Relaxed structures from a DFT study of interstitial H in amorphous InGaZnO4 of low density (5.53 g/cm³)

They can include metastable forms and reference structures, such as a clean host or a free molecule. Learned potentials proposed many of the starting structures, and made any amorphous part.

A periodic cell (Ga24HIn24O96Zn24, charge -1), relaxed in r2SCAN:
169
Lattice="13.1141 0 0 0 13.1141 0 0 0 13.1141" pbc="T T T"
Ga 7.226 3.465 0.01
Zn 6.415 7.515 0.038
O 5.421 3.096 0.221
H 0.869 5.851 0.316
O 11.997 0.578 0.467
In 9.511 6.313 0.503
O 7.75 1.737 0.616
Zn 0.533 10.184 0.583
O 11.756 10.581 0.574
O 3.581 5.238 0.712
O 11.374 5.54 0.714
O 2.077 2.433 0.755
Zn 1.715 4.384 0.777
O 6.004 12.253 0.886
O 8.103 4.718 1.036
O 3.72 8.264 1.043
O 6.472 9.278 1.007
Ga 4.691 9.899 1.082
In 7.659 11.056 1.062
O 2.192 12.383 1.286
O 6.099 6.548 1.743
Ga 4.27 6.651 1.676
Ga 2.555 1.006 1.815
In 10.774 9.166 1.81
O 9.741 0.472 1.89
Zn 4.601 3.22 1.982
O 4.404 1.136 2.054
O 9.288 10.528 2.141
O 9.346 7.575 2.228
O 12.431 7.71 2.215
Ga 11.564 0.687 2.253
O 1.251 9.8 2.344
Ga 8.324 1.555 2.367
Zn 12.28 5.708 2.433
O 0.809 4.596 2.648
O 4.198 10.814 2.623
Ga 2.38 11.199 2.712
O 11.712 2.433 2.906
Ga 7.568 4.585 2.857
In 5.409 12.633 2.94
In 7.323 7.819 2.969
O 8.845 3.14 3.194
O 6.035 3.727 3.233
O 1.6 1.283 3.322
O 3.362 6.513 3.299
O 6.917 11.21 3.281
Zn 0.454 2.776 3.375
O 7.112 0.804 3.517
O 3.366 3.642 3.537
Ga 0.118 8.869 3.451
O 12.301 12.773 3.532
Ga 2.273 5.072 3.673
O 11.675 9.841 3.806
Ga 10.523 3.417 3.874
O 7.982 5.982 3.929
Zn 9.823 6.638 3.89
O 5.492 8.303 3.889
O 11.152 5.17 3.976
Zn 8.749 10.903 3.955
O 2.006 11.608 4.439
O 8.024 9.112 4.577
Ga 11.537 11.496 4.616
Ga 4.473 7.057 4.671
In 6.016 10.087 4.776
In 0.889 0.196 4.955
In 4.869 3.591 5.004
O 0.434 8.085 5.081
O 9.835 11.826 5.217
Ga 6.769 1.059 5.281
O 4.945 11.834 5.34
O 4.953 1.536 5.355
O 0.289 2.196 5.421
O 1.73 5.475 5.379
O 5.159 5.623 5.614
O 10.35 7.276 5.637
O 10.434 3.264 5.727
O 3.427 8.045 5.798
Ga 1.786 7.242 5.988
Zn 3.08 11.611 5.989
O 12.643 12.052 6.019
O 7.171 2.686 6.111
Zn 1.34 3.702 6.227
Zn 8.874 8.468 6.169
Zn 12.012 8.135 6.341
In 11.009 5.33 6.369
O 7.346 12.896 6.501
Zn 3.575 1.297 6.729
O 3.122 3.23 6.782
O 2.112 0.111 6.867
In 11.983 2.149 6.942
O 6.003 9.716 6.855
O 12.695 4.183 7.075
In 8.878 2.912 7.225
In 9.227 12.281 7.244
Zn 4.312 8.857 7.32
O 7.689 7.318 7.431
In 5.946 5.991 7.48
O 11.934 9.567 7.491
O 8.992 9.988 7.503
In 5.669 11.907 7.456
O 10.138 1.301 7.58
O 3.564 10.623 7.616
Ga 12.579 11.246 7.648
Zn 6.077 2.14 7.716
O 9.403 4.868 7.704
O 11.848 6.702 7.82
O 1.51 7.251 7.771
Zn 0.342 5.687 8.097
O 4.946 0.672 8.156
O 5.423 3.998 8.151
O 10.971 11.836 8.421
In 7.274 9.407 8.5
Ga 8.677 6.239 8.64
O 4.638 7.315 8.551
O 12.645 1.177 8.661
O 7.551 2.629 8.945
In 3.411 3.751 8.854
Zn 10.515 9.887 8.861
O 0.82 11.425 8.876
Ga 2.588 10.803 9.142
In 1.435 0.435 9.162
O 1.633 4.769 9.164
Zn 2.716 7.437 9.205
O 6.485 11.192 9.244
O 7.037 5.698 9.414
O 8.688 13.037 9.375
In 10.82 0.466 9.629
O 2.928 1.934 9.726
Zn 11.691 7.41 9.655
O 9.707 7.147 9.814
Ga 6.446 4.012 9.938
O 2.394 9.232 10.096
O 3.071 12.28 10.058
Zn 4.594 0.439 10.159
Zn 5.705 7.071 10.248
O 6.996 8.439 10.254
O 11.902 9.279 10.325
Ga 7.99 1.523 10.418
O 9.226 9.883 10.508
O 4.676 4.392 10.584
Zn 7.795 11.768 10.597
Ga 1.2 5.403 10.838
Zn 0.553 9.788 10.824
O 12.731 6.264 10.897
O 2.636 6.624 11.033
Ga 8.673 8.163 10.988
O 6.452 0.633 11.051
O 0.759 0.897 11.209
O 9.714 1.569 11.175
O 7.476 3.37 11.327
O 11.334 12.344 11.354
In 2.353 2.078 11.818
O 2.13 4.185 11.858
In 10.759 10.282 11.896
Ga 3.874 5.33 11.97
O 4.957 6.955 11.984
O 3.826 0.608 12.139
O 0.947 11.341 12.109
In 2.993 8.452 12.166
Ga 12.933 12.82 12.231
Zn 2.886 11.977 12.294
O 8.112 7.125 12.369
O 8.7 11.742 12.436
O 0.892 8.617 12.511
O 3.875 10.333 12.587
In 9.918 0.332 12.844
O 10.678 8.172 12.835
In 12.572 7.092 12.915
In 5.675 0.961 13.076

A periodic cell (Ga24HIn24O96Zn24, charge -1), relaxed in HSE06:
169
Lattice="13.1141 0 0 0 13.1141 0 0 0 13.1141" pbc="T T T"
Ga 7.248 3.457 0.025
Zn 6.424 7.548 0.026
O 5.455 3.061 0.262
H 0.853 5.855 0.3
O 11.975 0.571 0.456
In 9.503 6.314 0.518
O 7.785 1.739 0.616
Zn 0.512 10.179 0.587
O 11.733 10.566 0.561
O 2.088 2.412 0.744
O 3.59 5.254 0.692
O 11.358 5.538 0.706
Zn 1.742 4.368 0.772
O 6.437 9.332 0.911
O 6.045 12.298 0.886
O 3.708 8.26 1.025
In 7.655 11.047 1.023
O 8.101 4.714 1.06
Ga 4.667 9.897 1.052
O 2.175 12.386 1.281
O 6.106 6.606 1.743
Ga 4.279 6.658 1.658
Ga 2.545 0.996 1.823
In 10.762 9.151 1.796
O 9.742 0.451 1.883
Zn 4.642 3.153 2.031
O 4.386 1.107 2.087
O 9.259 10.492 2.108
Ga 11.556 0.685 2.244
O 9.338 7.56 2.243
O 12.415 7.708 2.224
Ga 8.332 1.529 2.368
Zn 12.288 5.695 2.414
O 1.236 9.806 2.351
O 0.832 4.592 2.636
O 4.189 10.829 2.58
Ga 2.373 11.2 2.701
O 11.703 2.425 2.907
Ga 7.599 4.545 2.884
In 5.427 12.612 2.911
In 7.336 7.767 3.029
O 8.861 3.108 3.203
O 1.589 1.288 3.324
O 6.048 3.733 3.273
O 3.392 6.502 3.289
O 6.91 11.195 3.283
Zn 0.441 2.774 3.366
Ga 0.099 8.871 3.45
O 7.105 0.802 3.518
O 12.293 12.783 3.527
O 3.38 3.644 3.558
Ga 2.288 5.075 3.66
O 11.665 9.853 3.784
Ga 10.533 3.414 3.889
O 8.008 5.948 3.945
Zn 9.849 6.625 3.901
O 5.521 8.304 3.928
Zn 8.757 10.882 3.927
O 11.164 5.158 3.961
O 2.021 11.633 4.423
O 8.035 9.1 4.586
Ga 11.534 11.503 4.603
Ga 4.474 7.059 4.671
In 6.044 10.091 4.796
In 0.887 0.198 4.95
In 4.863 3.613 5.021
O 0.43 8.095 5.081
O 9.832 11.815 5.206
Ga 6.789 1.066 5.282
O 4.99 1.586 5.426
O 0.281 2.189 5.431
O 1.732 5.481 5.356
O 4.957 11.824 5.359
O 5.159 5.632 5.628
O 10.448 3.288 5.741
O 10.354 7.255 5.659
O 3.424 8.04 5.789
Ga 1.783 7.244 5.973
Zn 3.081 11.621 5.984
O 12.65 12.04 5.999
O 7.23 2.669 6.122
Zn 1.339 3.706 6.212
Zn 8.865 8.45 6.191
In 11.008 5.328 6.402
Zn 12.02 8.128 6.363
O 7.355 12.889 6.494
O 2.115 0.12 6.848
Zn 3.57 1.313 6.756
O 3.109 3.241 6.806
O 6.013 9.721 6.868
In 11.997 2.162 6.958
O 12.701 4.184 7.081
In 8.901 2.915 7.247
In 9.232 12.285 7.227
Zn 4.313 8.866 7.304
O 7.679 7.292 7.434
In 5.674 11.923 7.446
In 5.93 5.998 7.494
O 11.92 9.578 7.489
O 8.982 9.992 7.513
O 10.157 1.314 7.571
O 3.552 10.62 7.615
Ga 12.569 11.25 7.631
Zn 6.085 2.16 7.7
O 9.416 4.858 7.733
O 11.86 6.694 7.829
O 1.518 7.24 7.754
Zn 0.355 5.682 8.102
O 4.961 0.679 8.165
O 5.407 4.01 8.157
O 10.962 11.85 8.4
O 4.63 7.324 8.548
In 7.277 9.445 8.517
Ga 8.66 6.227 8.647
O 12.636 1.186 8.675
O 0.814 11.443 8.846
In 3.403 3.745 8.866
Zn 10.512 9.902 8.867
O 7.546 2.656 8.952
Ga 2.568 10.803 9.128
In 1.412 0.434 9.174
O 1.655 4.792 9.182
Zn 2.707 7.436 9.204
O 6.465 11.215 9.236
O 7.021 5.698 9.419
O 8.69 13.068 9.357
In 10.808 0.462 9.621
O 2.901 1.932 9.72
Zn 11.676 7.387 9.671
O 9.699 7.12 9.817
Ga 6.436 4.019 9.944
Zn 4.572 0.434 10.143
O 2.375 9.235 10.086
O 3.043 12.277 10.051
Zn 5.707 7.099 10.24
O 7.018 8.442 10.237
O 11.907 9.267 10.325
Ga 8.006 1.561 10.417
O 9.253 9.856 10.527
O 4.668 4.37 10.595
Zn 7.71 11.883 10.608
Zn 0.551 9.774 10.835
Ga 1.202 5.397 10.858
O 12.732 6.248 10.904
O 6.485 0.623 11.046
O 2.632 6.629 11.044
Ga 8.685 8.15 10.985
O 0.768 0.888 11.22
O 9.724 1.571 11.171
O 7.462 3.369 11.337
O 11.323 12.343 11.341
In 2.354 2.071 11.816
O 2.133 4.173 11.857
In 10.774 10.271 11.883
Ga 3.879 5.348 11.958
O 4.966 6.956 11.973
O 3.845 0.614 12.115
O 0.92 11.34 12.111
In 2.963 8.45 12.168
Ga 12.914 12.821 12.222
Zn 2.864 11.983 12.278
O 8.125 7.128 12.374
O 8.673 11.776 12.419
O 0.877 8.607 12.52
O 3.832 10.327 12.571
In 9.907 0.331 12.835
O 10.686 8.16 12.847
In 12.557 7.078 12.906
In 5.693 0.963 13.049

A periodic cell (Ga24HIn24O96Zn24, charge +1), relaxed in r2SCAN:
169
Lattice="13.1141 0 0 0 13.1141 0 0 0 13.1141" pbc="T T T"
Zn 6.46 7.486 0.013
Ga 7.209 3.552 0.211
O 5.429 3.161 0.293
In 9.432 6.341 0.446
O 11.849 9.868 0.419
O 11.941 0.453 0.47
O 11.476 6.005 0.495
O 7.756 1.792 0.633
Zn 0.663 10.079 0.624
O 2.006 2.285 0.743
O 3.523 5.34 0.679
Zn 1.91 4.197 0.88
O 6.09 12.298 0.871
O 3.755 8.304 1.047
O 6.529 9.263 0.967
Ga 4.745 9.909 1.058
In 7.704 11.033 1.07
O 8.201 4.71 1.215
O 2.245 12.315 1.321
O 6.102 6.536 1.725
Ga 4.278 6.694 1.687
Ga 2.584 0.935 1.829
O 9.727 0.501 1.873
O 4.434 1.134 2.047
Zn 4.669 3.168 2.093
In 10.777 9.161 2.065
O 9.432 10.684 2.113
O 9.331 7.582 2.184
Ga 11.55 0.689 2.255
Zn 12.296 5.816 2.272
Ga 8.313 1.549 2.401
O 1.269 9.783 2.427
O 0.829 4.649 2.48
O 12.346 7.739 2.522
O 4.269 10.798 2.628
O 11.744 2.456 2.816
Ga 2.445 11.151 2.755
In 5.449 12.625 2.933
Ga 7.623 4.547 3.033
In 7.315 7.771 2.977
O 6.967 11.201 3.232
O 1.667 1.296 3.346
Zn 0.485 2.761 3.292
O 8.856 3.082 3.301
O 6.051 3.731 3.348
O 3.352 6.556 3.295
O 7.098 0.808 3.545
O 3.331 3.695 3.501
Ga 2.23 5.136 3.618
Ga 0.153 8.916 3.599
O 12.316 12.822 3.556
O 11.19 5.154 3.839
Zn 9.891 6.626 3.838
Ga 10.578 3.408 3.85
O 5.506 8.293 3.9
O 11.693 9.901 3.933
Zn 8.776 10.951 3.934
O 8.033 6.006 4.007
O 8.067 9.13 4.494
O 2.044 11.624 4.458
Ga 4.449 7.082 4.685
In 6.039 10.098 4.737
Ga 11.547 11.574 4.659
In 0.917 0.203 4.97
In 4.758 3.624 5.059
O 9.832 11.934 5.176
Ga 6.74 1.098 5.302
O 1.638 5.496 5.309
O 0.49 8.24 5.259
O 4.987 11.859 5.306
O 4.931 1.573 5.367
O 0.262 2.19 5.378
O 5.115 5.64 5.633
O 10.375 7.276 5.603
O 10.458 3.274 5.708
O 3.413 8.048 5.83
Ga 1.784 7.22 6.045
Zn 3.125 11.629 5.991
Zn 8.845 8.425 6.089
O 12.693 11.993 6.058
O 7.158 2.702 6.179
Zn 1.316 3.702 6.166
In 11.038 5.326 6.333
Zn 11.981 8.174 6.356
O 7.336 12.945 6.525
Zn 3.579 1.298 6.747
O 3.103 3.255 6.755
O 6.016 9.722 6.81
O 2.112 0.121 6.898
In 11.978 2.145 6.93
O 12.698 4.151 7.06
In 8.885 2.945 7.222
In 9.215 12.273 7.176
Zn 4.331 8.882 7.31
O 7.679 7.319 7.39
O 8.945 10.001 7.372
In 5.918 6.011 7.482
In 5.69 11.898 7.459
O 10.107 1.327 7.625
O 3.61 10.664 7.624
Zn 6.062 2.163 7.75
O 9.43 4.874 7.692
O 11.929 6.672 7.727
O 11.977 9.46 7.728
Ga 12.591 11.19 7.69
O 1.612 7.065 7.829
Zn 0.354 5.591 8.143
O 4.955 0.672 8.161
O 5.377 4.008 8.184
O 10.958 11.823 8.367
In 7.277 9.337 8.453
O 12.632 1.14 8.629
Ga 8.684 6.255 8.597
O 4.716 7.385 8.587
Zn 10.391 9.891 8.762
In 3.368 3.751 8.85
O 0.823 11.372 8.931
In 1.424 0.418 9.137
O 7.525 2.655 9.078
Zn 2.796 7.449 9.223
Ga 2.636 10.814 9.152
O 6.484 11.124 9.232
O 1.536 4.589 9.261
O 8.68 12.88 9.328
O 7.038 5.693 9.37
Zn 11.739 7.512 9.453
In 10.83 0.447 9.588
O 2.914 1.929 9.728
O 9.753 7.203 9.686
Ga 6.402 4.033 9.939
O 2.455 9.237 10.095
O 3.043 12.298 10.086
Zn 4.519 0.504 10.162
Ga 7.911 1.203 10.223
Zn 5.833 7.12 10.283
O 7.126 8.477 10.297
O 9.268 9.924 10.34
Zn 7.935 11.438 10.502
O 12.008 9.098 10.648
O 4.668 4.312 10.664
O 12.712 6.322 10.801
Zn 0.643 9.838 10.846
Ga 1.145 5.409 10.861
O 6.316 0.863 11.034
O 2.637 6.567 10.997
O 9.549 1.558 11.111
Ga 8.79 8.065 11.054
O 0.708 0.898 11.17
H 8.448 3.518 11.253
O 11.313 12.358 11.338
O 7.55 3.794 11.497
In 2.285 2.093 11.792
In 10.632 10.366 11.891
O 1.966 4.216 12.003
Ga 3.868 5.382 11.955
O 4.933 7.017 11.953
In 3.092 8.439 12.137
O 3.782 0.643 12.174
O 7.954 6.755 12.185
O 0.928 11.331 12.191
Ga 12.932 12.82 12.206
Zn 2.903 11.983 12.335
In 12.214 7.645 12.435
O 8.774 11.673 12.41
O 10.068 8.257 12.456
O 1.025 8.53 12.542
O 3.921 10.354 12.572
In 9.849 0.386 12.832
In 5.641 1 13.089

A periodic cell (Ga24HIn24O96Zn24, charge +1), relaxed in HSE06:
169
Lattice="13.1141 0 0 0 13.1141 0 0 0 13.1141" pbc="T T T"
Zn 6.46 7.533 0.001
Ga 7.288 3.513 0.211
O 5.524 3.088 0.349
O 11.898 0.48 0.447
O 11.819 9.913 0.431
O 11.457 6.014 0.473
In 9.422 6.35 0.459
O 7.901 1.78 0.607
Zn 0.631 10.09 0.632
O 2.03 2.28 0.738
O 3.567 5.323 0.657
Zn 1.942 4.189 0.869
O 6.482 9.331 0.867
O 6.158 12.371 0.884
O 3.736 8.284 1.032
Ga 4.706 9.894 1.04
In 7.697 11.028 1.046
O 8.211 4.708 1.232
O 2.214 12.326 1.325
O 6.121 6.598 1.721
Ga 4.297 6.687 1.668
Ga 2.571 0.933 1.843
O 9.733 0.433 1.909
In 10.764 9.151 2.048
O 4.414 1.103 2.075
Zn 4.721 3.102 2.14
O 9.385 10.627 2.102
Ga 11.547 0.673 2.247
Zn 12.301 5.812 2.239
O 9.326 7.568 2.202
Ga 8.344 1.51 2.408
O 1.261 9.789 2.432
O 0.855 4.653 2.463
O 12.335 7.742 2.5
O 4.255 10.818 2.588
O 11.73 2.433 2.828
Ga 2.433 11.159 2.75
In 5.464 12.612 2.908
In 7.334 7.718 3.045
Ga 7.65 4.51 3.051
O 6.951 11.188 3.239
Zn 0.467 2.768 3.27
O 8.871 3.05 3.305
O 3.387 6.533 3.281
O 1.647 1.311 3.35
O 6.059 3.75 3.387
O 7.086 0.819 3.538
O 3.346 3.69 3.515
O 12.322 12.811 3.542
Ga 2.249 5.13 3.605
Ga 0.135 8.911 3.584
O 11.2 5.14 3.78
Zn 9.921 6.604 3.849
Ga 10.585 3.41 3.86
O 5.527 8.289 3.924
O 11.683 9.901 3.908
Zn 8.773 10.93 3.922
O 8.061 5.967 4.024
O 2.057 11.655 4.446
O 8.065 9.113 4.513
Ga 11.55 11.57 4.642
Ga 4.453 7.079 4.681
In 6.048 10.096 4.749
In 0.91 0.209 4.965
In 4.746 3.642 5.074
O 0.479 8.22 5.236
O 9.835 11.911 5.17
Ga 6.758 1.104 5.301
O 1.654 5.492 5.291
O 4.99 11.843 5.33
O 4.966 1.615 5.424
O 0.247 2.183 5.396
O 10.383 7.244 5.626
O 10.464 3.32 5.722
O 5.113 5.648 5.651
O 3.408 8.043 5.808
Ga 1.783 7.217 6.023
Zn 3.118 11.637 5.995
O 12.697 11.982 6.037
Zn 8.849 8.404 6.105
O 7.21 2.682 6.194
Zn 1.315 3.699 6.153
In 11.025 5.328 6.398
Zn 11.998 8.165 6.375
O 7.345 12.928 6.506
Zn 3.578 1.305 6.765
O 3.098 3.26 6.77
O 6.011 9.713 6.811
O 2.108 0.131 6.888
In 11.988 2.162 6.952
O 12.704 4.158 7.071
In 8.903 2.954 7.244
In 9.215 12.266 7.158
Zn 4.316 8.886 7.292
O 7.667 7.297 7.399
O 8.94 9.993 7.381
In 5.697 11.903 7.449
In 5.897 6.015 7.5
O 10.125 1.351 7.624
O 3.591 10.655 7.627
Zn 6.065 2.178 7.736
O 9.432 4.868 7.748
O 11.94 6.673 7.747
O 11.965 9.477 7.717
Ga 12.581 11.199 7.672
O 1.62 7.074 7.804
Zn 0.377 5.597 8.138
O 4.969 0.67 8.161
O 5.364 4.016 8.196
O 10.948 11.842 8.339
In 7.271 9.343 8.44
O 12.626 1.147 8.642
Ga 8.658 6.253 8.624
O 4.698 7.39 8.583
Zn 10.389 9.911 8.765
In 3.366 3.735 8.857
O 0.811 11.388 8.909
In 1.408 0.417 9.145
O 7.512 2.666 9.088
Ga 2.612 10.814 9.144
Zn 2.774 7.455 9.228
O 6.493 11.127 9.209
O 1.571 4.622 9.266
O 8.678 12.892 9.307
O 7.014 5.695 9.38
Zn 11.723 7.483 9.48
In 10.821 0.445 9.582
O 2.895 1.928 9.728
O 9.742 7.198 9.697
Ga 6.397 4.036 9.95
Zn 4.508 0.492 10.149
O 2.424 9.243 10.096
O 3.019 12.299 10.074
Ga 7.913 1.208 10.211
Zn 5.826 7.156 10.273
O 7.149 8.479 10.271
O 9.278 9.933 10.356
Zn 7.947 11.445 10.485
O 4.671 4.301 10.682
O 11.995 9.091 10.654
O 12.716 6.308 10.816
Ga 1.146 5.398 10.873
Zn 0.62 9.847 10.861
O 6.324 0.856 11.026
O 2.624 6.575 11.014
O 9.55 1.552 11.094
Ga 8.803 8.079 11.06
O 0.71 0.899 11.176
H 8.458 3.522 11.229
O 11.307 12.358 11.312
O 7.573 3.806 11.498
In 2.278 2.085 11.793
Ga 3.882 5.411 11.938
O 4.928 7.041 11.94
In 10.63 10.386 11.899
O 1.955 4.2 12
In 3.05 8.443 12.141
O 3.783 0.643 12.16
O 7.966 6.789 12.202
O 0.892 11.347 12.195
Ga 12.898 12.836 12.195
Zn 2.866 11.993 12.333
In 12.197 7.643 12.424
O 8.781 11.695 12.413
O 10.077 8.27 12.467
O 0.992 8.534 12.553
O 3.861 10.35 12.574
In 9.801 0.424 12.848
In 5.64 0.994 13.054

A periodic cell (Ga24HIn24O96Zn24, charge +1), relaxed in r2SCAN:
169
Lattice="13.1141 0 0 0 13.1141 0 0 0 13.1141" pbc="T T T"
Ga 7.268 3.456 -0.001
Zn 6.455 7.458 0.006
O 5.501 3.037 0.332
O 11.48 5.956 0.443
In 9.435 6.314 0.432
O 11.773 10.242 0.526
O 7.867 1.683 0.559
Zn 0.583 10.071 0.637
O 12.655 0.687 0.699
H 0.277 1.358 0.734
O 1.829 2.174 0.715
O 3.53 5.248 0.658
Zn 1.881 4.129 0.871
O 6.036 12.28 0.911
O 6.497 9.216 1.022
O 8.182 4.643 1.069
O 3.72 8.225 1.059
Ga 4.7 9.832 1.112
In 7.637 11.005 1.112
O 2.282 12.283 1.33
O 9.924 0.561 1.734
O 6.11 6.481 1.702
Ga 4.285 6.612 1.67
Ga 2.566 0.906 1.857
In 10.737 9.216 2.018
O 4.393 1.118 2.082
Zn 4.711 3.122 2.1
O 9.322 7.598 2.144
Zn 12.305 5.842 2.234
O 9.352 10.703 2.175
Ga 11.66 0.734 2.322
Ga 8.416 1.528 2.346
O 12.312 7.78 2.436
O 1.245 9.769 2.423
O 0.84 4.645 2.478
O 4.252 10.743 2.673
Ga 2.43 11.12 2.769
O 11.784 2.494 2.868
Ga 7.607 4.54 2.893
In 7.306 7.763 2.954
In 5.416 12.627 2.969
O 8.894 3.096 3.198
O 1.586 1.255 3.335
O 6.064 3.728 3.334
O 3.373 6.503 3.283
O 6.92 11.209 3.281
Zn 0.512 2.806 3.405
O 7.181 0.801 3.476
O 3.332 3.65 3.502
Ga 2.245 5.104 3.625
Ga 0.105 8.913 3.578
O 12.276 12.811 3.641
Ga 10.575 3.471 3.831
O 11.201 5.205 3.793
Zn 9.884 6.663 3.816
O 8.05 5.97 3.901
O 5.487 8.253 3.871
O 11.648 9.887 3.946
Zn 8.724 10.947 4.009
O 8.023 9.11 4.504
O 2.009 11.608 4.463
Ga 4.441 7.053 4.683
In 5.971 10.057 4.727
Ga 11.506 11.541 4.722
In 0.887 0.179 5.007
In 4.797 3.616 5.051
Ga 6.787 1.141 5.229
O 0.449 8.22 5.233
O 9.802 11.92 5.248
O 4.951 1.54 5.29
O 1.649 5.494 5.311
O 4.93 11.829 5.305
O 0.288 2.193 5.419
O 5.121 5.632 5.645
O 10.338 7.305 5.59
O 10.445 3.338 5.684
O 3.397 8.04 5.804
Ga 1.76 7.228 6.037
Zn 3.074 11.574 6.005
O 7.143 2.753 6.098
Zn 8.804 8.444 6.116
O 12.68 11.938 6.107
Zn 1.329 3.724 6.212
In 11.013 5.365 6.337
Zn 11.941 8.223 6.335
O 7.328 12.987 6.48
Zn 3.592 1.278 6.687
O 3.127 3.234 6.732
O 5.985 9.713 6.806
O 2.11 0.111 6.897
In 11.97 2.183 6.942
O 12.691 4.181 7.062
In 8.865 2.984 7.19
Zn 4.308 8.856 7.309
In 9.186 12.358 7.255
O 7.662 7.338 7.421
O 8.905 10.044 7.395
In 5.686 11.921 7.393
In 5.921 6.011 7.5
O 10.115 1.361 7.58
O 3.552 10.614 7.622
Zn 6.069 2.152 7.698
O 9.415 4.918 7.694
O 11.923 6.709 7.693
O 1.591 7.109 7.827
O 11.908 9.453 7.78
Ga 12.55 11.184 7.759
O 4.939 0.678 8.122
O 5.384 4.016 8.183
Zn 0.332 5.629 8.158
In 7.239 9.379 8.475
O 10.948 11.852 8.475
O 12.629 1.144 8.63
Ga 8.678 6.281 8.639
O 4.69 7.375 8.598
In 3.384 3.736 8.832
Zn 10.304 9.938 8.803
O 7.53 2.674 8.909
O 0.808 11.356 8.975
In 1.438 0.41 9.107
O 1.559 4.605 9.223
Zn 2.777 7.428 9.242
Ga 2.63 10.789 9.172
O 6.455 11.186 9.185
O 7.032 5.716 9.407
Zn 11.734 7.635 9.37
O 8.672 13.047 9.371
In 10.814 0.523 9.631
O 2.926 1.911 9.703
O 9.749 7.293 9.682
Ga 6.404 4.04 9.945
Zn 4.582 0.433 10.127
O 2.433 9.216 10.13
O 3.065 12.282 10.075
Ga 7.931 1.53 10.331
Zn 5.829 7.143 10.286
O 7.108 8.514 10.313
O 9.224 10.01 10.408
Zn 7.811 11.665 10.508
O 4.61 4.33 10.638
O 12.719 6.323 10.682
O 11.983 9.139 10.679
Ga 1.129 5.366 10.839
Zn 0.625 9.847 10.846
O 6.421 0.646 11.028
O 2.594 6.556 11.036
O 0.718 0.879 11.139
O 9.666 1.645 11.099
Ga 8.796 8.151 11.069
O 7.426 3.356 11.316
O 11.259 12.512 11.611
In 2.308 2.074 11.747
Ga 3.867 5.393 11.939
In 10.595 10.436 11.941
O 1.874 4.159 12.006
O 4.92 7.016 11.954
O 3.789 0.63 12.157
O 7.986 6.814 12.176
In 3.027 8.422 12.169
O 0.961 11.31 12.188
Ga 12.997 12.798 12.207
In 12.19 7.56 12.335
O 8.652 11.688 12.436
Zn 2.934 11.962 12.365
O 10.123 8.302 12.507
O 0.938 8.516 12.571
O 3.9 10.308 12.621
In 9.567 0.444 12.769
In 5.66 0.937 13.045
